Computed properties of Cu4SrCS (P-6m2)

Cu4SrCS was modelled from Na4SrCS (P-6m2; itself a randomly generated crystal) by replacing Na by Cu.

How was it computed?
r2SCAN: meta-GGA DFT (VASP), gave the structure
PBEsol: plane-wave DFT (GPAW), relaxed for itself
PET-MAD-S 1.6: machine-learned potential, relaxed for itself

Computing times, on virtual CPUs of a shared Intel Xeon server
Method | k-points | One run
r2SCAN (VASP) | 10×10×5 | not given
r2SCAN (GPAW) | 10×10×5 | 1.9 min on 6 CPUs
PBEsol (GPAW) | 10×10×5 | 81 s on 2 CPUs
SCAN (VASP) | 10×10×5 | not given
PET-MAD-S 1.6 | n/a | under 1 s on 1 CPU
One run is the wall time to compute the 7-atom cell from scratch, at fixed geometry with those k-points, plus any analysis of its bands, orbitals and charges, which differs between methods.

The cell's proportions changed by 24% as it relaxed. A machine-learned potential finds that this structure, once disturbed, distorts and gains at least 437 meV per atom. The formation energy's elemental references include diamond-cubic C and the S8 molecule. The density of states is a broadened average over interpolated bands, and can be 20% or more from the value at the Fermi level itself.

Where are the atoms?
The crystal is hexagonal (P-6m2). Its primitive cell in fractional coordinates:
a, b, c = 4.584, 4.584, 6.652 Å; α, β, γ = 90°, 90°, 120°
C 0.6667 0.3333 0.5
Cu 0.6667 0.3333 0.7825
Cu 0.3333 0.6667 0.6802
Cu 0.3333 0.6667 0.3198
Cu 0.6667 0.3333 0.2175
S 0.3333 0.6667 0
Sr 0 0 0.5

What does the calculation predict?
Property | r2SCAN | PBEsol | PET-MAD-S 1.6
Formation energy (eV/atom) | 0.423 | 0.475 | 0.401
Volume per atom (Å³) | 17.29 | 16.73 | 17.00
Density of states at E_F (states/eV per atom) | 0.21 | 0.23 | n/a

It has no band gap in r2SCAN.

What is known of its stability?
At 0 K, PET-MAD-S 1.6 finds it unstable, with imaginary vibration at the zone centre (down to 156i cm⁻¹). In r2SCAN it is unstable against its elements.